Relaxed crystal structures

CsSbO(OH)4 (P-1), relaxed in HSE06:
{"group": "P-1", "cell": {"a": 6.718, "b": 6.705, "c": 7.488, "alpha": 88.45, "beta": 109.75, "gamma": 115.04}, "sites": [["Cs", "2i", 0.171, -0.0047, 0.2873], ["Sb", "2i", 0.4603, 0.6255, 0.1396], ["O", "2i", 0.2183, 0.5411, 0.2573], ["O", "2i", 0.2623, 0.7223, 0.9265], ["O", "2i", 0.3168, 0.3232, 0.9956], ["O", "2i", 0.3424, 0.4642, 0.6369], ["O", "2i", 0.3666, 0.0712, 0.7234], ["H", "2i", 0.0944, 0.6207, 0.8763], ["H", "2i", 0.2743, 0.5111, 0.3891], ["H", "2i", 0.2917, 0.5525, 0.6942], ["H", "2i", 0.3429, 0.9574, 0.8094]]}

CsSbO2 (C2/c), relaxed in HSE06:
{"group": "C2/c", "cell": {"a": 8.174, "b": 10.313, "c": 5.567, "beta": 122.43}, "sites": [["Cs", "4e", 0, 0.6474, 0.25], ["Sb", "4e", 0, 0.0768, 0.25], ["O", "8f", 0.1707, -0.0396, 0.203]]}

H2O2 (P41212), relaxed in HSE06:
{"group": "P4_12_12", "cell": {"a": 4.247, "c": 7.817}, "sites": [["O", "8b", 0.0336, 0.191, 0.2218], ["H", "8b", -0.0786, 0.3058, 0.1306]]}

CsH3 (P4/mmm), relaxed in HSE06:
{"group": "P4/mmm", "cell": {"a": 4.134, "c": 4.514}, "sites": [["Cs", "1d", 0.5, 0.5, 0.5], ["H", "1a", 0, 0, 0], ["H", "2g", 0, 0, 0.413]]}

Sb2O3 (Pccn), relaxed in HSE06:
{"group": "Pccn", "cell": {"a": 5.173, "b": 12.636, "c": 5.462}, "sites": [["Sb", "8e", 0.0561, 0.1277, 0.1775], ["O", "4c", 0.25, 0.25, 0.0308], ["O", "8e", 0.1554, 0.0607, 0.8592]]}

CsSb(OH)4 (C2), relaxed in HSE06:
{"group": "C2", "cell": {"a": 10.362, "b": 7.29, "c": 4.848, "beta": 129.32}, "sites": [["Cs", "2b", 0, 0.471, 0.5], ["Sb", "2a", 0, 0.0116, 0], ["O", "4c", 0.1968, -0.0184, 0.5717], ["O", "4c", -0.1237, -0.1725, 0.0462], ["H", "4c", -0.1455, -0.1202, 0.2035], ["H", "4c", 0.2412, 0.1017, 0.6738]]}

SbO2 (C2/c), relaxed in HSE06:
{"group": "C2/c", "cell": {"a": 12.097, "b": 4.859, "c": 5.417, "beta": 103.68}, "sites": [["Sb", "4c", 0.25, 0.25, 0], ["Sb", "4e", 0, 0.2901, 0.25], ["O", "8f", 0.1925, 0.0426, 0.6847], ["O", "8f", 0.0942, 0.4141, 0.9654]]}

CsSbO(OH)2 (P21/m), relaxed in HSE06:
{"group": "P2_1/m", "cell": {"a": 6.162, "b": 7.497, "c": 5.522, "beta": 90.55}, "sites": [["Cs", "2e", 0.5683, 0.25, 0.7237], ["Sb", "2e", 1.0201, 0.25, 0.2167], ["O", "2e", 0.0469, 0.25, -0.1265], ["O", "4f", 0.7899, 0.4329, 0.2455], ["H", "4f", 0.8554, 0.5522, 0.2118]]}

CsSbO(OH)4 (I-4), relaxed in HSE06:
{"group": "I-4", "cell": {"a": 8.24, "c": 3.904}, "sites": [["Cs", "2c", 0, 0.5, 0.25], ["Sb", "2a", 0, 0, 0], ["O", "2b", 0, 0, 0.5], ["O", "8g", 0.1566, 0.1836, -0.0202], ["H", "8g", 0.213, 0.2073, 0.1935]]}

CsSbO(OH)4 (I222), relaxed in HSE06:
{"group": "I222", "cell": {"a": 3.91, "b": 7.151, "c": 9.104}, "sites": [["Cs", "2a", 0, 0, 0], ["Sb", "2c", 0, 0, 0.5], ["O", "2d", 0, 0.5, 0], ["O", "8k", 0.0146, 0.2002, 0.6519], ["H", "8k", 0.1928, 0.2139, 0.2896]]}
